Relaxed crystal structures

Cs2Rb2RuO4 (C2/m), relaxed in r2SCAN:
{"group": "C2/m", "cell": {"a": 10.294, "b": 6.604, "c": 6.386, "beta": 109.4}, "sites": [["Cs", "4i", 0.3847, 0, 0.167], ["Rb", "4i", 0.1919, 0, 0.5868], ["Ru", "2a", 0, 0, 0], ["O", "8j", 0.1076, 0.2027, 0.1896]]}

Cs2CoSiO4 (I-4), relaxed in r2SCAN:
{"group": "I-4", "cell": {"a": 5.847, "c": 8.01}, "sites": [["Co", "2a", 0, 0, 0], ["Si", "2c", 0, 0.5, 0.25], ["Cs", "2b", 0, 0, 0.5], ["Cs", "2d", 0, 0.5, 0.75], ["O", "8g", 0.0531, 0.2763, 0.1332]]}

Cs2BeCoO4 (F-43m), relaxed in r2SCAN:
{"group": "F-43m", "cell": {"a": 7.977}, "sites": [["Cs", "4a", 0, 0, 0], ["Cs", "4c", 0.25, 0.25, 0.25], ["Be", "4b", 0.5, 0.5, 0.5], ["Co", "4d", 0.75, 0.75, 0.75], ["O", "16e", 0.6199, 0.6199, 0.6199]]}

Cs2ZnCoO4 (I-4), relaxed in r2SCAN:
{"group": "I-4", "cell": {"a": 5.985, "c": 8.129}, "sites": [["Co", "2a", 0, 0, 0], ["Zn", "2c", 0, 0.5, 0.25], ["Cs", "2b", 0, 0, 0.5], ["Cs", "2d", 0, 0.5, 0.75], ["O", "8g", 0.0801, 0.2364, 0.123]]}

Cs2ZnCoO4 (Cmc21), relaxed in r2SCAN:
{"group": "Cmc2_1", "cell": {"a": 6.055, "b": 12.407, "c": 8.23}, "sites": [["Zn", "4a", 0, 0.2049, 0.122], ["Co", "4a", 0, 0.3001, 0.4072], ["O", "4a", 0, 0.3564, 0.2022], ["O", "4a", 0, 0.1586, 0.3584], ["O", "8b", 0.2399, 0.345, 0.515], ["Cs", "4a", 0, 0.0794, 0.704], ["Cs", "4a", 0, 0.4102, 0.8379]]}

Cs2CdCoO4 (I-4), relaxed in r2SCAN:
{"group": "I-4", "cell": {"a": 6.266, "c": 8.023}, "sites": [["Co", "2a", 0, 0, 0], ["Cd", "2c", 0, 0.5, 0.25], ["Cs", "2b", 0, 0, 0.5], ["Cs", "2d", 0, 0.5, 0.75], ["O", "8g", 0.1071, 0.2144, 0.1228]]}

Cs3AgCoO4 (Immm), relaxed in r2SCAN:
{"group": "Immm", "cell": {"a": 16.486, "b": 9.149, "c": 6.304}, "sites": [["Co", "4e", 0.1808, 0, 0], ["Ag", "4g", 0, 0.1572, 0], ["O", "8n", 0.1228, 0.1718, 0], ["O", "8m", 0.2447, 0, 0.2258], ["Cs", "8n", 0.3312, 0.2751, 0], ["Cs", "4f", 0.1229, 0.5, 0]]}

Cs3AgCoO4 (C2/m), relaxed in r2SCAN:
{"group": "C2/m", "cell": {"a": 17.571, "b": 9.151, "c": 6.296, "beta": 110.28}, "sites": [["Cs", "4i", 0.1228, 0, 0.127], ["Cs", "8j", 0.1685, 0.2751, 0.6708], ["Ag", "4g", 0, 0.3431, 0], ["Co", "4i", 0.3192, 0, 0.817], ["O", "4i", 0.2553, 0, 0.5293], ["O", "4i", 0.2558, 0, 0.9824], ["O", "8j", 0.1228, 0.3285, 0.1277]]}

Cs3CuCoO4 (Immm), relaxed in r2SCAN:
{"group": "Immm", "cell": {"a": 15.858, "b": 9.08, "c": 6.322}, "sites": [["Co", "4e", 0.1741, 0, 0], ["Cu", "4g", 0, 0.1507, 0], ["O", "8n", 0.1121, 0.1721, 0], ["O", "8m", 0.2407, 0, 0.2255], ["Cs", "8n", 0.3366, 0.2731, 0], ["Cs", "4f", 0.1223, 0.5, 0]]}
